Relaxed crystal structures

Ti3RhC2 (P63/mmc), relaxed in LDA:
{"group": "P6_3/mmc", "cell": {"a": 2.989, "c": 17.545}, "sites": [["Ti", "2a", 0, 0, 0], ["Ti", "4f", "1/3", "2/3", 0.1361], ["Rh", "2b", 0, 0, 0.25], ["C", "4f", "1/3", "2/3", 0.5726]]}
